Crystal record: Cd2SnGeP2Sb2 (C2)

Cd2SnGeP2Sb2 was derived from CdSnPAs (I212121; itself a constructed crystal) by replacing 50% of the Sn by Ge in an ordered pattern, then replacing As by Sb.

How was it computed?
The geometry is from r2SCAN (our DFT code, 500 eV cutoff) under symmetry constraints. Single-point runs followed with the hybrid HSE06 (VASP). Values from PBEsol (our DFT code) follow a separate relaxation.

Computing times, on virtual CPUs of a shared AMD EPYC server
Method | k-points | One run
r2SCAN (our DFT code) | 6×6×6 | 2.9 min on 1 CPU
r2SCAN (GPAW) | 6×6×6 | not given
PBEsol (our DFT code) | 6×6×6 | 2 min on 1 CPU
LMBJ (VASP) | 6×6×6 | not given
Hartree-Fock (VASP) | 3×3×3 | not given
HSE06 (VASP) | 3×3×3 | not given
One run is the wall time to compute the 8-atom cell from scratch, at fixed geometry with those k-points, plus any analysis of its bands, orbitals and charges, which differs between methods.

Spin-orbit coupling is left out of the properties listed below, though the crystal holds Sb. The formation energy's elemental references include orthorhombic P.

Where are the atoms?
The crystal is monoclinic (C2). Its primitive cell in fractional coordinates:
a, b, c = 7.417, 7.417, 7.402 Å; α, β, γ = 131.66°, 130.37°, 71.96°
P 0.0325 0.2677 0.2912
P 0.4766 0.7414 0.2088
Sb 0.7279 0.4945 0.7339
Sb 0.2606 0.994 0.7661
Cd 0.8575 0.1075 0.75
Cd 0.6483 0.3983 0.25
Ge 0.3638 0.6138 0.75
Sn 0.1328 0.8828 0.25

What does the calculation predict?
Property | r2SCAN | HSE06 | PBEsol
Band gap (eV) | 0.11 | 0.40 | 0.00
Formation energy (eV/atom) | −0.060 | n/a | 0.015
Volume per atom (Å³) | 28.31 | n/a | 27.76
Bulk modulus (GPa) | n/a | n/a | 54
Shear modulus (GPa) | n/a | n/a | 24

The r2SCAN gap is so narrow that the bands may be crossed or inverted. Hartree-Fock typically makes a semiconductor's gap 5.9 eV too wide. Hartree-Fock in the program VASP disagrees on the band gap, giving 5.48 eV.

What is known of its stability?
At 0 K, PBEsol finds no imaginary vibration at the zone centre.